Relaxed structures from a DFT study of Re on Pt's site in free-standing monolayer 1T-PtSe2

They can include metastable forms and reference structures, such as a clean host or a free molecule. Learned potentials proposed many of the starting structures, and made any amorphous part.

A slab (Pt24ReSe50, charge -2, net moment 1 μB), relaxed in HSE06:
75
Lattice="18.4601 0 0 -9.23 15.9869 0 0 0 19" pbc="T T F"
Se 1.865 1.102 8.177
Se 5.537 1.075 8.203
Se 9.231 1.075 8.206
Se 12.924 1.075 8.204
Se 16.596 1.099 8.177
Se 0.003 4.279 8.176
Se 3.734 4.288 8.186
Se 7.395 4.262 8.217
Se 11.068 4.262 8.219
Se 14.729 4.286 8.188
Se 5.559 7.45 8.197
Se 9.231 7.447 8.223
Se 12.901 7.45 8.198
Se -1.858 7.463 8.178
Se 1.858 7.463 8.179
Se 7.389 10.618 8.205
Se 11.071 10.621 8.206
Se -3.706 10.656 8.183
Se 0.001 10.666 8.169
Se 3.706 10.656 8.183
Se 9.227 13.816 8.226
Se -5.546 13.865 8.195
Se -1.851 13.869 8.177
Se 1.852 13.869 8.176
Se 5.548 13.863 8.196
Re 0 -0.001 9.495
Pt 3.682 0.001 9.499
Pt 7.379 0 9.499
Pt 11.082 0 9.5
Pt 14.779 -0.001 9.499
Pt -1.855 3.222 9.484
Pt 1.858 3.224 9.484
Pt 5.535 3.197 9.513
Pt 9.23 3.191 9.525
Pt 12.927 3.197 9.514
Pt -3.696 6.406 9.497
Pt 0 6.4 9.477
Pt 3.697 6.406 9.497
Pt 7.384 6.388 9.523
Pt 11.077 6.388 9.524
Pt -5.534 9.581 9.503
Pt -1.846 9.599 9.476
Pt 1.847 9.599 9.477
Pt 5.533 9.58 9.504
Pt 9.23 9.587 9.523
Pt -3.696 12.79 9.485
Pt 0.001 12.795 9.474
Pt 3.695 12.789 9.486
Pt 7.373 12.763 9.516
Pt 11.085 12.765 9.516
Se 3.683 2.124 10.803
Se 7.379 2.118 10.823
Se 11.082 2.118 10.822
Se 14.776 2.121 10.804
Se 0.003 2.169 10.772
Se 5.524 5.33 10.817
Se 9.23 5.321 10.831
Se 12.936 5.33 10.817
Se -1.84 5.368 10.796
Se 1.841 5.369 10.796
Se -3.671 8.537 10.803
Se 0 8.541 10.778
Se 3.671 8.537 10.803
Se 7.372 8.523 10.822
Se 11.088 8.523 10.822
Se -5.495 11.7 10.814
Se -1.837 11.726 10.781
Se 1.836 11.725 10.783
Se 5.495 11.698 10.815
Se 9.227 11.708 10.825
Se -7.367 14.889 10.821
Se -3.694 14.912 10.795
Se 0 14.912 10.793
Se 3.694 14.911 10.795
Se 7.368 14.885 10.819

A slab (Pt24ReSe50, charge +2, net moment 1 μB), relaxed in HSE06:
75
Lattice="18.4601 0 0 -9.23 15.9869 0 0 0 19" pbc="T T F"
Se 16.51 1.12 7.928
Se 12.982 1.024 8.325
Se 1.712 1.062 8.344
Se 0.031 4.246 8.317
Se 7.381 4.242 8.33
Se 11.1 4.244 8.322
Se 14.828 4.224 8.325
Se -1.835 7.455 8.35
Se 5.528 7.46 8.337
Se 9.242 7.465 8.331
Se 1.852 13.839 8.349
Se 5.564 13.828 8.318
Se -5.587 13.877 8.332
Se 9.162 13.963 8.344
Se 5.501 1.044 8.352
Se 9.244 1.031 8.356
Se 3.657 4.235 8.355
Se 1.826 7.458 8.362
Se 12.954 7.457 8.357
Se -3.699 10.665 8.354
Se -0.009 10.657 8.365
Se 3.679 10.668 8.362
Se 7.387 10.693 8.356
Se 11.072 10.692 8.354
Se -1.861 13.849 8.353
Re 18.021 0.245 9.529
Pt 3.604 0.02 9.63
Pt 16.669 3.092 9.591
Pt 5.531 3.188 9.64
Pt 9.238 3.185 9.63
Pt 12.949 3.176 9.615
Pt -3.671 6.359 9.643
Pt 3.689 6.383 9.643
Pt 7.388 6.386 9.625
Pt 11.086 6.385 9.63
Pt 5.542 9.591 9.643
Pt 9.229 9.594 9.641
Pt -3.729 12.805 9.641
Pt 11.01 12.847 9.631
Pt 1.882 15.978 9.642
Pt 5.652 15.983 9.591
Pt 1.835 3.188 9.68
Pt 0.001 6.375 9.657
Pt -1.857 9.59 9.657
Pt 1.842 9.589 9.663
Pt 12.912 9.601 9.651
Pt -0.008 12.791 9.657
Pt 3.705 12.79 9.656
Pt 7.382 12.794 9.681
Pt -1.864 15.983 9.65
Se 7.383 2.139 10.937
Se 11.105 2.137 10.927
Se 14.803 2.106 10.932
Se -1.827 5.212 10.911
Se 5.546 5.323 10.935
Se 9.235 5.32 10.921
Se 12.927 5.292 10.928
Se -3.704 8.496 10.943
Se 3.705 8.512 10.943
Se 7.388 8.513 10.936
Se 11.064 8.514 10.938
Se -1.876 11.735 10.948
Se -5.601 11.758 10.927
Se -3.759 14.949 10.926
Se 0.015 14.938 10.942
Se -7.586 15.032 10.873
Se 3.798 14.954 10.911
Se 3.683 2.13 10.965
Se 1.855 5.318 10.969
Se -0.009 8.506 10.96
Se 1.855 11.733 10.96
Se 5.546 11.712 10.969
Se 9.223 11.724 10.966
Se 0.013 2.107 11.069
Se 7.404 14.912 11.072

A slab (Pt24ReSe50, net moment 3 μB), relaxed in HSE06:
75
Lattice="18.4601 0 0 -9.23 15.9869 0 0 0 19" pbc="T T F"
Se 1.864 1.082 8.148
Se 16.572 1.084 8.141
Se 9.22 13.82 8.143
Se 5.524 1.061 8.196
Se 9.22 1.061 8.197
Se 12.915 1.061 8.195
Se -0.01 4.266 8.204
Se 3.676 4.262 8.196
Se 7.373 4.262 8.189
Se 11.066 4.263 8.188
Se 14.764 4.263 8.195
Se -1.852 7.462 8.206
Se 1.833 7.461 8.207
Se 5.525 7.463 8.197
Se 9.221 7.461 8.188
Se 12.917 7.463 8.196
Se -3.699 10.66 8.205
Se -0.009 10.658 8.21
Se 3.68 10.66 8.207
Se 7.372 10.663 8.195
Se 11.069 10.663 8.194
Se -5.547 13.855 8.203
Se -1.857 13.852 8.206
Se 1.837 13.852 8.206
Se 5.525 13.853 8.204
Pt 3.681 0 9.501
Pt 7.371 0 9.502
Pt 11.069 0 9.502
Pt 14.756 0 9.501
Re 18.444 -0.001 9.497
Pt 1.836 3.197 9.501
Pt 5.527 3.196 9.493
Pt 9.22 3.197 9.493
Pt 12.913 3.197 9.492
Pt 16.603 3.198 9.5
Pt -0.009 6.393 9.511
Pt 3.681 6.392 9.502
Pt 7.374 6.394 9.493
Pt 11.067 6.395 9.492
Pt 14.76 6.392 9.501
Pt -1.856 9.592 9.51
Pt 1.837 9.592 9.51
Pt 5.53 9.595 9.501
Pt 9.221 9.593 9.491
Pt 12.911 9.595 9.501
Pt -3.703 12.79 9.51
Pt -0.01 12.79 9.51
Pt 3.683 12.79 9.511
Pt 7.373 12.788 9.501
Pt 11.066 12.789 9.5
Se 3.683 2.132 10.799
Se 7.373 2.135 10.797
Se 11.067 2.135 10.796
Se 14.756 2.133 10.799
Se -1.858 5.323 10.807
Se 1.839 5.323 10.808
Se 5.531 5.326 10.797
Se 9.221 5.329 10.793
Se 12.91 5.327 10.796
Se -3.705 8.524 10.806
Se -0.01 8.526 10.814
Se 3.686 8.524 10.807
Se 7.378 8.525 10.796
Se 11.063 8.526 10.795
Se -5.554 11.725 10.806
Se -1.857 11.724 10.813
Se 1.836 11.724 10.814
Se 5.534 11.724 10.808
Se 9.22 11.721 10.798
Se -3.707 14.926 10.807
Se -0.01 14.925 10.806
Se 3.686 14.926 10.808
Se -0.01 2.163 10.856
Se -7.368 14.906 10.852
Se 7.344 14.903 10.859

A slab (Pt24ReSe50, charge +2, net moment 1 μB), relaxed in rev-vdW-DF2:
75
Lattice="18.5935 0 0 -9.2967 16.1024 0 0 0 19" pbc="T T F"
Se 16.613 1.144 7.918
Se 9.306 1.048 8.346
Se 13.067 1.042 8.312
Se 1.713 1.076 8.343
Se 5.539 1.059 8.341
Se 0.037 4.281 8.297
Se 3.694 4.273 8.337
Se 7.436 4.279 8.323
Se 11.177 4.282 8.315
Se 14.928 4.266 8.312
Se -1.851 7.514 8.33
Se 1.84 7.516 8.34
Se 5.57 7.519 8.322
Se 9.31 7.523 8.323
Se 13.042 7.52 8.347
Se -0.011 10.741 8.342
Se -3.73 10.751 8.337
Se 3.708 10.751 8.34
Se 7.443 10.766 8.337
Se 11.149 10.775 8.341
Se 1.864 13.948 8.329
Se 5.609 13.929 8.297
Se -5.634 13.987 8.319
Se -1.879 13.958 8.337
Se 9.221 14.08 8.344
Re 18.149 0.256 9.528
Pt 3.624 0.03 9.642
Pt 14.993 0.003 9.592
Pt 16.79 3.118 9.592
Pt 9.304 3.213 9.647
Pt 13.043 3.205 9.628
Pt 3.715 6.433 9.648
Pt 7.442 6.438 9.637
Pt 11.166 6.438 9.648
Pt 5.583 9.668 9.648
Pt -3.76 12.905 9.649
Pt 11.083 12.948 9.642
Pt 7.416 0.002 9.662
Pt 1.851 3.221 9.692
Pt 5.57 3.217 9.653
Pt -3.698 6.412 9.652
Pt 0 6.426 9.66
Pt -1.871 9.666 9.659
Pt 1.855 9.664 9.662
Pt 9.296 9.67 9.653
Pt 13.003 9.679 9.663
Pt -0.01 12.89 9.658
Pt 3.732 12.89 9.66
Pt 7.433 12.889 9.693
Pt 1.895 16.099 9.651
Se -1.839 5.262 10.937
Se -7.641 15.146 10.908
Se 3.821 15.064 10.937
Se 14.912 2.125 10.962
Se 3.708 2.152 11.003
Se 7.434 2.158 10.976
Se 11.186 2.156 10.964
Se 13.022 5.337 10.965
Se 1.867 5.371 11
Se 5.584 5.368 10.97
Se 9.3 5.365 10.961
Se -3.729 8.568 10.974
Se -0.009 8.576 10.984
Se 3.729 8.582 10.968
Se 7.439 8.582 10.97
Se 11.145 8.585 10.977
Se -1.89 11.826 10.974
Se 1.865 11.823 10.983
Se 5.578 11.799 11
Se 9.287 11.815 11.004
Se -5.642 11.851 10.96
Se 0.013 15.048 10.973
Se -3.788 15.063 10.959
Se 0.012 2.13 11.082
Se 7.458 15.027 11.082

A slab (Pt24ReSe50, charge +1, net moment 2 μB), relaxed in rev-vdW-DF2:
75
Lattice="18.5935 0 0 -9.2967 16.1024 0 0 0 19" pbc="T T F"
Se 16.732 1.193 7.959
Se 14.869 4.334 8.132
Se 9.217 13.952 8.147
Se 1.712 1.027 8.226
Se 9.329 1.048 8.19
Se 13.134 1.038 8.194
Se 5.541 1.052 8.192
Se 0.01 4.328 8.151
Se 3.684 4.266 8.192
Se 7.425 4.264 8.182
Se 11.167 4.273 8.162
Se -1.86 7.541 8.178
Se 1.85 7.527 8.192
Se 5.564 7.499 8.18
Se 9.288 7.5 8.165
Se 13.013 7.532 8.17
Se 0.002 10.749 8.191
Se 3.718 10.747 8.203
Se 7.428 10.73 8.189
Se 11.139 10.745 8.172
Se -3.729 10.751 8.176
Se 5.63 13.931 8.188
Se -5.623 13.966 8.168
Se -1.864 13.957 8.177
Se 1.894 13.951 8.184
Pt -1.864 3.265 9.443
Pt 3.636 0.001 9.501
Pt 7.43 0 9.501
Pt 11.222 0 9.501
Pt 15.054 0 9.5
Re 18.217 0.002 9.501
Pt 1.812 3.204 9.516
Pt 5.555 3.202 9.51
Pt 9.304 3.205 9.499
Pt 13.044 3.215 9.476
Pt 3.703 6.424 9.507
Pt 7.43 6.419 9.496
Pt 11.156 6.431 9.484
Pt -3.722 6.458 9.491
Pt -0.007 6.459 9.51
Pt 5.574 9.644 9.513
Pt 9.29 9.644 9.495
Pt -1.867 9.684 9.508
Pt 1.859 9.671 9.52
Pt 12.999 9.679 9.497
Pt -3.743 12.901 9.493
Pt 0.007 12.898 9.504
Pt 3.747 12.888 9.525
Pt 11.108 12.9 9.488
Pt 7.432 12.837 9.559
Se 3.675 2.137 10.835
Se 7.433 2.145 10.825
Se 11.191 2.151 10.818
Se 14.927 2.171 10.813
Se -1.869 5.371 10.814
Se 1.843 5.358 10.833
Se 5.568 5.351 10.828
Se 9.299 5.353 10.812
Se 13.015 5.354 10.8
Se -3.733 8.603 10.824
Se -0.01 8.603 10.839
Se 3.716 8.571 10.834
Se 7.437 8.561 10.827
Se 11.147 8.576 10.813
Se -5.613 11.838 10.812
Se -1.872 11.84 10.822
Se 1.87 11.83 10.841
Se -7.585 15.078 10.776
Se -3.756 15.051 10.81
Se 0.033 15.055 10.811
Se 3.838 15.065 10.806
Se -0.079 2.152 10.856
Se 5.572 11.769 10.871
Se 9.305 11.775 10.852
Se 7.435 14.91 11.041

A slab (Pt24ReSe50, net moment 3 μB), relaxed in rev-vdW-DF2:
75
Lattice="18.5935 0 0 -9.2967 16.1024 0 0 0 19" pbc="T T F"
Se 1.871 1.08 8.133
Se 16.723 1.08 8.132
Se 9.297 13.94 8.13
Se 5.574 1.07 8.172
Se 9.297 1.07 8.174
Se 13.02 1.07 8.171
Se 0 4.293 8.179
Se 3.714 4.293 8.172
Se 7.437 4.293 8.169
Se 11.156 4.294 8.168
Se 14.88 4.293 8.171
Se -1.856 7.514 8.179
Se 1.856 7.514 8.18
Se 5.575 7.516 8.175
Se 9.297 7.515 8.169
Se 13.018 7.516 8.174
Se -3.718 10.739 8.18
Se 0 10.735 8.181
Se 3.718 10.738 8.179
Se 7.436 10.739 8.171
Se 11.157 10.74 8.171
Se -5.579 13.956 8.178
Se -1.862 13.953 8.18
Se 1.862 13.953 8.179
Se 5.579 13.956 8.177
Pt 3.716 0 9.501
Pt 7.432 0 9.5
Pt 11.161 0 9.5
Pt 14.878 0 9.5
Pt -1.858 3.218 9.5
Pt 1.858 3.218 9.501
Pt 5.576 3.219 9.493
Pt 9.297 3.22 9.495
Pt 13.018 3.219 9.492
Pt -3.716 6.437 9.5
Pt 0 6.439 9.507
Pt 3.716 6.437 9.501
Pt 7.437 6.441 9.496
Pt 11.157 6.441 9.495
Pt -5.581 9.666 9.5
Pt -1.86 9.661 9.505
Pt 1.86 9.661 9.505
Pt 5.58 9.666 9.5
Pt 9.297 9.664 9.493
Pt -7.439 12.884 9.5
Pt -3.721 12.884 9.508
Pt 0 12.883 9.505
Pt 3.721 12.883 9.507
Pt 7.439 12.884 9.5
Re 9.296 16.1 9.5
Se 3.718 2.147 10.823
Se 7.435 2.149 10.821
Se 11.159 2.149 10.82
Se 14.875 2.146 10.822
Se -1.861 5.363 10.829
Se 1.86 5.363 10.829
Se 5.579 5.364 10.821
Se 9.297 5.367 10.819
Se 13.015 5.364 10.82
Se -3.722 8.586 10.826
Se 0 8.587 10.832
Se 3.722 8.587 10.826
Se 7.441 8.589 10.821
Se 11.153 8.589 10.821
Se -5.583 11.81 10.829
Se -1.86 11.809 10.832
Se 1.86 11.809 10.832
Se 5.583 11.81 10.828
Se 9.297 11.809 10.822
Se -3.722 15.033 10.829
Se 0 15.033 10.826
Se 3.723 15.032 10.828
Se 0 2.16 10.868
Se -7.425 15.022 10.87
Se 7.425 15.021 10.87

A slab (Pt24ReSe50, charge -1, net moment 2 μB), relaxed in rev-vdW-DF2:
75
Lattice="18.5935 0 0 -9.2967 16.1024 0 0 0 19" pbc="T T F"
Se 1.871 1.083 8.153
Se 5.586 1.079 8.172
Se 9.296 1.081 8.174
Se 13.008 1.079 8.173
Se 16.723 1.08 8.153
Se 0 4.289 8.172
Se 3.729 4.3 8.172
Se 7.445 4.296 8.18
Se 11.151 4.297 8.182
Se 14.866 4.298 8.173
Se -1.862 7.511 8.168
Se 1.862 7.512 8.169
Se 5.584 7.511 8.173
Se 9.298 7.507 8.181
Se 13.009 7.511 8.174
Se -3.724 10.735 8.167
Se 0 10.735 8.162
Se 3.722 10.734 8.169
Se 7.437 10.723 8.172
Se 11.155 10.725 8.173
Se 9.295 13.939 8.154
Se -5.586 13.96 8.172
Se -1.862 13.96 8.167
Se 1.861 13.959 8.168
Se 5.583 13.958 8.171
Re 0.002 -0.001 9.499
Pt 3.728 0.001 9.499
Pt 7.438 0 9.499
Pt 11.155 0 9.498
Pt 14.866 -0.001 9.498
Pt -1.863 3.229 9.498
Pt 1.865 3.231 9.499
Pt 5.574 3.219 9.502
Pt 9.297 3.22 9.51
Pt 13.021 3.218 9.504
Pt -3.719 6.442 9.499
Pt 0 6.436 9.495
Pt 3.72 6.443 9.499
Pt 7.438 6.441 9.507
Pt 11.157 6.441 9.51
Pt -5.578 9.661 9.499
Pt -1.86 9.662 9.488
Pt 1.859 9.662 9.491
Pt 5.577 9.66 9.499
Pt 9.296 9.666 9.502
Pt -7.433 12.873 9.5
Pt -3.724 12.885 9.494
Pt -0.001 12.883 9.488
Pt 3.723 12.884 9.495
Pt 7.431 12.871 9.499
Se 3.714 2.145 10.826
Se 7.435 2.143 10.829
Se 11.159 2.143 10.83
Se 14.883 2.142 10.826
Se 0.002 2.162 10.844
Se -1.858 5.378 10.825
Se 1.859 5.38 10.826
Se 5.574 5.368 10.828
Se 9.296 5.368 10.835
Se 13.021 5.367 10.83
Se -3.712 8.591 10.823
Se -0.002 8.596 10.817
Se 3.712 8.592 10.825
Se 7.435 8.591 10.828
Se 11.158 8.592 10.829
Se -5.569 11.804 10.825
Se -1.854 11.805 10.815
Se 1.852 11.806 10.817
Se 5.567 11.802 10.826
Se 9.296 11.814 10.826
Se -7.424 15.021 10.847
Se -3.711 15.023 10.824
Se 0 15.022 10.823
Se 3.71 15.023 10.825
Se 7.425 15.019 10.844

A slab (Pt24ReSe50, charge -2, net moment 1 μB), relaxed in rev-vdW-DF2:
75
Lattice="18.5935 0 0 -9.2967 16.1024 0 0 0 19" pbc="T T F"
Se 5.573 13.952 8.144
Se 1.875 1.083 8.195
Se 5.604 1.096 8.182
Se 9.296 1.093 8.175
Se 12.984 1.092 8.167
Se 16.718 1.067 8.162
Se 0.003 4.28 8.174
Se 3.75 4.305 8.183
Se 7.445 4.298 8.198
Se 11.15 4.298 8.192
Se 14.865 4.292 8.181
Se -1.864 7.503 8.16
Se 1.868 7.504 8.163
Se 5.594 7.504 8.176
Se 9.297 7.507 8.192
Se 13.007 7.51 8.183
Se -3.732 10.737 8.16
Se -0.006 10.732 8.152
Se 3.722 10.725 8.155
Se 7.437 10.698 8.168
Se 11.149 10.728 8.182
Se 9.282 13.943 8.161
Se -5.589 13.965 8.174
Se -1.864 13.968 8.163
Se 1.852 13.964 8.155
Re -0.001 -0.002 9.501
Pt 3.739 0.007 9.512
Pt 7.447 0.002 9.505
Pt -1.858 3.219 9.501
Pt 1.875 3.234 9.512
Pt 5.577 3.22 9.527
Pt 9.3 3.222 9.523
Pt 13.019 3.216 9.513
Pt -3.717 6.439 9.502
Pt 0.002 6.435 9.49
Pt 3.725 6.448 9.505
Pt 7.441 6.443 9.524
Pt 11.16 6.443 9.522
Pt -5.579 9.664 9.502
Pt -1.863 9.659 9.48
Pt 1.856 9.659 9.478
Pt 5.571 9.654 9.497
Pt 9.294 9.666 9.513
Pt -7.439 12.884 9.502
Pt -3.723 12.887 9.49
Pt -0.004 12.881 9.478
Pt 3.719 12.882 9.474
Pt 7.421 12.868 9.489
Pt 1.85 16.1 9.497
Pt 5.559 16.095 9.488
Se 7.444 2.139 10.846
Se 11.161 2.134 10.839
Se 14.885 2.136 10.827
Se 0.013 2.157 10.839
Se -1.852 5.374 10.821
Se 1.859 5.401 10.833
Se 5.574 5.377 10.846
Se 9.303 5.371 10.849
Se 13.029 5.365 10.843
Se -3.71 8.593 10.82
Se 0 8.595 10.81
Se 3.702 8.599 10.827
Se 7.428 8.598 10.84
Se 11.161 8.6 10.844
Se -5.569 11.812 10.822
Se -1.853 11.805 10.809
Se 1.852 11.804 10.803
Se 5.548 11.799 10.818
Se 9.293 11.822 10.828
Se -7.421 15.036 10.84
Se -3.69 15.013 10.833
Se 0.001 15.009 10.826
Se 3.696 15.008 10.817
Se 7.423 15.02 10.806
Se 3.724 2.151 10.856
